Relaxed point defects in HfNb7K8O24 (R3m)

Each is one defect in a periodic cell, named by the atoms that it adds and removes. Nearby atoms may have rearranged, and its site needn't be the most stable one. Unless it was free, the lattice is the bulk crystal's, which may come from another functional.

One O vacancy (Hf2K16Nb14O47), relaxed in r2SCAN:
79
Lattice="5.7018 9.8759 0 5.7018 -9.8759 0 22.8073 13.1678 -9.3343" pbc="T T T"
Nb 25.659 8.235 -9.263
Nb 28.493 13.168 -9.245
O 25.658 6.612 -8.296
O 24.254 9.033 -8.294
O 27.077 9.057 -8.293
O 29.946 9.06 -8.289
O 22.788 11.42 -8.257
K 25.647 11.49 -8.276
O 28.509 11.527 -8.303
O 29.898 13.979 -8.302
O 25.645 16.488 -8.307
O 27.045 18.9 -8.288
K 25.67 1.698 -8.164
O 27.045 4.15 -8.24
K 28.445 6.61 -8.212
O 27.074 13.948 -8.239
K 28.558 16.484 -8.197
O 24.347 13.867 -8.087
Nb 25.587 15.055 -7.178
Nb 22.818 9.968 -6.961
Nb 20.034 14.783 -6.963
Nb 17.083 9.9 -6.926
O 21.34 0.916 -5.993
O 18.553 5.726 -5.952
O 24.26 5.738 -6.002
O 17.075 8.286 -5.963
O 22.805 8.266 -5.996
O 18.494 10.702 -5.967
O 24.285 10.772 -5.964
O 21.3 5.539 -5.93
K 25.642 8.177 -5.878
O 21.404 10.697 -5.941
O 19.961 13.175 -5.941
K 22.768 13.189 -5.879
O 21.381 15.651 -5.944
K 19.957 8.293 -5.829
K 17.177 13.183 -5.847
Hf 22.808 6.567 -4.738
Nb 14.262 1.661 -4.585
Nb 17.092 6.577 -4.572
Nb 14.256 11.369 -4.53
O 18.576 2.494 -3.721
O 15.633 12.352 -3.717
O 15.616 -2.445 -3.602
O 14.254 0.032 -3.634
O 12.856 2.451 -3.617
O 15.683 2.467 -3.622
O 11.433 4.873 -3.555
K 14.243 4.934 -3.553
O 17.1 4.948 -3.616
O 12.885 7.422 -3.563
O 15.697 7.394 -3.614
O 18.501 7.403 -3.64
O 14.265 9.846 -3.554
K 11.455 -0.01 -3.496
K 17.06 -0.029 -3.523
K 19.967 4.959 -3.513
Nb 8.473 -1.68 -2.287
Nb 5.693 3.294 -2.257
Nb 11.418 3.38 -2.287
Nb 8.626 8.188 -2.306
O 9.999 -5.784 -1.278
O 8.56 -3.333 -1.272
O 7.139 -0.857 -1.263
O 9.936 -0.884 -1.293
O 12.877 -0.842 -1.315
O 5.714 1.648 -1.31
O 11.415 1.676 -1.307
O 7.118 4.094 -1.307
O 9.982 4.099 -1.282
O 8.553 6.582 -1.287
O 9.981 9.054 -1.284
K 11.442 -3.28 -1.19
K 14.246 1.625 -1.242
O 12.834 4.104 -1.248
K 11.363 6.591 -1.218
K 8.567 1.657 -1.143
Hf 11.406 -0.015 -0.071
Nb 8.539 -4.783 -0.005
